Relaxed surfaces of Bi2O3 (R3)

Miller indices refer to the conventional cell with roughly a = 14.6 Å, c = 17.8 Å. A slab's termination, or an adsorbate's site, needn't be the most stable one. Unless it was free, the lattice is the bulk crystal's, which may come from another functional.

A (10-11) slab (26 Bi and 39 O atoms), relaxed in r2SCAN with the first 31 atoms held:
65
Lattice="10.3207 0 0 -0.0054 10.3207 0 0 0 26.0848" pbc="T T F"
O 4.85 1.114 10.752
O 10.002 3.528 10.889
O 10.188 6.329 10.897
O 5.097 8.714 10.888
Bi 10.25 1.567 11.487
Bi 10.032 8.285 11.536
O 6.774 3.151 11.631
Bi 1.722 4.986 11.59
O 3.145 6.776 11.633
Bi 8.317 4.781 11.758
O 3.424 3.426 11.909
O 2.401 10.003 12.011
O 7.447 0.051 12.09
O 6.49 6.221 12.597
O 1.112 2.269 13.333
Bi 3.27 8.319 13.264
Bi 6.785 1.656 13.355
Bi 3.105 1.723 13.468
Bi 4.987 4.99 13.474
O 8.912 7.739 13.455
O 8.712 2.404 13.584
O 1.344 7.573 13.634
Bi 6.911 8.243 13.679
O 4.11 6.492 14.705
O 2.407 10.189 14.812
O 7.505 10.201 14.864
O 6.218 4.113 14.976
Bi 9.974 1.688 15.205
Bi 0.162 8.282 15.208
O 3.147 3.146 15.258
Bi 1.652 4.87 15.269
O 1.212 0.898 7.657
Bi 9.963 10.046 8.181
O 3.588 2.263 8.499
Bi 1.633 2.906 8.454
O 6.256 7.473 8.554
Bi 8.217 6.867 8.795
O 9.031 0.907 9.587
O 0.827 9.106 9.637
O 2.47 4.648 9.722
Bi 2.852 10.247 9.934
O 7.419 5.357 9.965
Bi 4.679 3.139 10.147
Bi 6.653 10.133 10.158
O 1.696 1.729 10.294
Bi 5.183 6.737 10.302
O 8.18 8.257 10.386
Bi 8.34 5.326 15.433
O 7.128 7.151 15.615
O 0.05 3.6 15.973
O 5.128 1.304 16.065
O 10.229 6.386 16.06
O 4.931 8.914 16.154
Bi 4.947 3.336 16.632
O 8.328 1.816 16.718
Bi 5.079 6.855 16.651
Bi 3.201 10.024 16.7
Bi 6.783 0.178 16.779
O 1.814 8.31 16.758
O 2.559 5.299 17.125
O 7.725 4.89 17.382
O 6.262 2.457 18.337
Bi 1.95 6.889 18.312
Bi 8.173 3.133 18.364
O 3.849 7.575 18.434
